Relaxed point defects in AgZn2AlTe4 (I-42m)

Each is one defect in a periodic cell, named by the atoms that it adds and removes. Nearby atoms may have rearranged, and its site needn't be the most stable one. Unless it was free, the lattice is the bulk crystal's, which may come from another functional.

Ag in place of one Zn atom (Ag13Al12Te48Zn23, charge -1), relaxed in r2SCAN+rVV10:
96
Lattice="-9.3 -9.3 -6.0692 9.3 -9.3 -6.0692 6.2 -6.2 12.1385" pbc="T T T"
Ag -0.008 -15.5 -9.117
Te 1.557 -17.151 -7.565
Te 4.705 -13.889 -7.623
Te -1.559 -13.843 -7.569
Al 0.055 -18.616 -6.072
Al -6.199 -12.386 -6.062
Al -0.044 -12.387 -6.077
Al 6.198 -12.4 -6.081
Ag 3.095 -9.317 -6.076
Ag 3.133 -15.507 -6.037
Te 7.641 -7.772 -4.574
Te -1.473 -17.123 -4.529
Te 4.733 -17.114 -4.478
Te 1.473 -13.892 -4.536
Te 7.699 -13.877 -4.521
Te -7.688 -10.896 -4.516
Te -1.481 -10.87 -4.488
Te 4.684 -10.942 -4.516
Te -4.717 -7.691 -4.52
Te 1.506 -7.69 -4.514
Zn 6.184 -9.31 -3.071
Zn 3.112 -18.624 -3.015
Zn 0.005 -15.506 -3.049
Zn 6.21 -15.474 -3.029
Zn -3.087 -12.397 -3.038
Zn 3.072 -12.423 -3.05
Zn 9.298 -12.38 -3.035
Zn -6.203 -9.301 -3
Zn 0.002 -9.274 -3.014
Zn -3.121 -6.202 -3.041
Zn 3.116 -6.194 -3.032
Te 1.618 -16.988 -1.56
Te 7.818 -16.969 -1.571
Te -1.597 -14.012 -1.558
Te 4.588 -13.998 -1.553
Te -4.567 -10.808 -1.552
Te 1.613 -10.79 -1.558
Te 7.815 -10.777 -1.559
Te 4.602 -7.812 -1.552
Te 1.618 -4.588 -1.554
Te 4.59 -20.225 -1.525
Te -1.618 -7.791 -1.539
Ag 0.019 -18.603 0.003
Ag 6.205 -18.573 -0.024
Al -3.086 -15.498 0.002
Al 3.112 -15.503 0.001
Al 9.307 -15.499 0.001
Ag -6.188 -12.402 0.006
Ag 0.005 -12.397 -0.005
Ag 6.216 -12.389 -0.02
Al -3.101 -9.302 0.009
Al 3.112 -9.299 -0.009
Ag 0.007 -6.191 0
Ag 6.19 -6.202 0.028
Te 7.86 -20.137 1.494
Te 10.821 -16.969 1.547
Te 1.62 -14.002 1.548
Te 7.793 -14.016 1.539
Te 4.614 -10.785 1.543
Te 1.619 -7.805 1.548
Te 1.624 -20.208 1.554
Te -1.594 -16.99 1.556
Te 4.589 -16.995 1.552
Te -4.571 -14.004 1.561
Te -1.598 -10.79 1.558
Te 10.795 -10.825 1.589
Te 4.579 -4.586 1.572
Zn 9.314 -18.598 3
Zn -0.006 -15.472 3.042
Zn 6.198 -15.512 3.033
Zn 12.401 -15.487 3.035
Zn 3.122 -12.393 3.021
Zn 9.277 -12.417 3.033
Zn 0.006 -9.291 3.035
Zn 6.219 -9.292 3.03
Zn 3.092 -6.193 3.047
Zn 3.099 -18.591 3.07
Zn -3.093 -12.389 3.057
Te 1.471 -17.081 4.517
Te 7.691 -17.119 4.509
Te -1.476 -13.867 4.527
Te 4.712 -13.895 4.51
Te 10.879 -13.898 4.496
Te 1.527 -10.901 4.486
Te 7.695 -10.907 4.524
Te 4.722 -7.685 4.51
Te 1.487 -4.694 4.521
Ag 3.097 -15.489 6.074
Al 12.39 -12.453 6.076
Al 6.206 -12.409 6.066
Al 0.018 -12.347 6.073
Ag 3.118 -9.295 6.063
Te 4.712 -10.918 7.617
Zn 6.208 -9.309 9.094
Te 4.593 -7.823 10.558
Ag 6.206 -6.211 12.099

Zn in place of one Al atom (Ag12Al11Te48Zn25, charge -1), relaxed in r2SCAN+rVV10:
96
Lattice="-9.3 -9.3 -6.0692 9.3 -9.3 -6.0692 6.2 -6.2 12.1385" pbc="T T T"
Zn 0.05 -15.527 -9.095
Te 1.502 -17.104 -7.615
Te -1.475 -13.903 -7.632
Te 4.713 -13.883 -7.62
Ag 3.095 -21.692 -6.059
Zn 0.002 -18.593 -6.067
Ag -3.081 -15.502 -6.054
Ag 3.099 -15.504 -6.084
Al -6.202 -12.389 -6.06
Al 0.006 -12.415 -6.069
Al 6.201 -12.402 -6.064
Ag -9.294 -9.296 -6.063
Ag 3.099 -9.302 -6.067
Te 1.495 -20.093 -4.523
Te 4.696 -17.119 -4.511
Te -4.706 -13.883 -4.521
Te 1.488 -13.906 -4.511
Te 7.687 -13.909 -4.526
Te -7.688 -10.909 -4.509
Te -1.482 -10.905 -4.52
Te 4.696 -10.914 -4.525
Te -4.687 -7.689 -4.531
Te 1.5 -7.687 -4.51
Te 7.692 -7.693 -4.503
Zn 3.077 -18.647 -3.046
Zn -0.039 -15.528 -3.045
Zn 6.179 -15.506 -3.044
Zn -3.1 -12.394 -3.03
Zn 3.091 -12.416 -3.047
Zn 9.249 -12.377 -3.023
Zn -6.219 -9.254 -3.024
Zn 0 -9.291 -3.031
Zn 6.225 -9.348 -3.02
Zn -3.103 -6.187 -3.036
Zn 3.117 -6.205 -3.021
Te 1.615 -16.992 -1.557
Te 7.809 -16.98 -1.56
Te -4.597 -10.786 -1.566
Te 1.618 -10.787 -1.56
Te -1.616 -7.803 -1.554
Te 4.608 -7.814 -1.555
Te 1.617 -4.59 -1.553
Te 4.608 -20.204 -1.536
Te -1.603 -13.996 -1.54
Te 4.585 -14.014 -1.547
Te 7.811 -10.792 -1.546
Ag 0.013 -18.608 -0.006
Ag 6.21 -18.589 -0.002
Al -3.099 -15.496 -0.001
Al 3.1 -15.515 -0.006
Al 9.301 -15.482 -0.003
Ag 0.01 -12.392 0.001
Ag 6.208 -12.392 -0.023
Al -3.115 -9.299 -0.002
Al 3.12 -9.301 -0.001
Ag 0.005 -6.199 -0.006
Te 7.819 -20.192 1.544
Te -1.597 -16.992 1.549
Te 1.619 -7.805 1.55
Te 1.622 -20.211 1.556
Te 4.601 -16.989 1.56
Te 10.79 -16.979 1.559
Te -4.582 -14.008 1.557
Te 1.617 -14.007 1.55
Te 7.815 -13.997 1.557
Te -1.612 -10.789 1.554
Te 4.607 -10.788 1.559
Te 7.805 -7.807 1.553
Zn 3.118 -18.606 3.046
Zn 9.303 -18.592 3.04
Zn 0.009 -15.5 3.035
Zn 6.21 -15.488 3.031
Zn 12.4 -15.49 3.043
Zn -3.097 -12.401 3.046
Zn 3.11 -12.39 3.027
Zn 9.344 -12.375 3.018
Zn -0.005 -9.29 3.029
Zn 6.225 -9.263 3.026
Zn 3.1 -6.186 3.042
Te 1.5 -17.109 4.518
Te 7.69 -17.106 4.52
Te -1.477 -13.893 4.518
Te 4.716 -13.884 4.511
Te 10.906 -13.901 4.531
Te 1.493 -10.901 4.507
Te 7.694 -10.914 4.516
Te 4.699 -7.692 4.527
Te 1.485 -4.694 4.505
Ag 3.114 -15.496 6.059
Al 0.012 -12.392 6.072
Al 6.215 -12.394 6.065
Al 12.416 -12.415 6.074
Ag 3.096 -9.298 6.077
Te 4.719 -10.903 7.623
Zn 6.208 -9.293 9.111
Te 4.595 -7.805 10.59
